Relaxed surfaces of ScMgB (P-3m1)

Miller indices refer to the conventional cell with roughly a = 3.2 Å, c = 11.5 Å. A slab's termination, or an adsorbate's site, needn't be the most stable one. Unless it was free, the lattice is the bulk crystal's, which may come from another functional.

A (0001) slab with Mg2 beyond the crystal's formula (2 B, 4 Mg and 2 Sc atoms), relaxed in r2SCAN:
8
Lattice="3.1729 0 0 -1.5865 2.7478 0 0 0 28.9916" pbc="T T F"
Mg 0 1.832 7.398
Mg 1.586 0.916 10.048
Sc 0 0 12.784
B 1.586 0.916 14.491
B 0 1.832 14.501
Sc 0 0 16.208
Mg 0 1.832 18.943
Mg 1.586 0.916 21.593

A (0001) slab (2 B, 2 Mg and 2 Sc atoms), relaxed in r2SCAN:
6
Lattice="3.1729 0 0 -1.5865 2.7478 0 0 0 23.7647" pbc="T T F"
Mg 1.586 0.916 7.428
Sc 0 0 10.165
B 1.586 0.916 11.879
B 0 1.832 11.886
Sc 0 0 13.6
Mg 0 1.832 16.337

A (0001) slab with B2Sc2 beyond the crystal's formula (4 B, 2 Mg and 4 Sc atoms), relaxed in r2SCAN:
10
Lattice="3.1729 0 0 -1.5865 2.7478 0 0 0 29.7977" pbc="T T F"
Sc 0 0 7.459
B 1.586 0.916 9.183
B 0 1.832 9.186
Sc 0 0 10.881
Mg 0 1.832 13.596
Mg 1.586 0.916 16.201
Sc 0 0 18.917
B 1.586 0.916 20.611
B 0 1.832 20.614
Sc 0 0 22.339
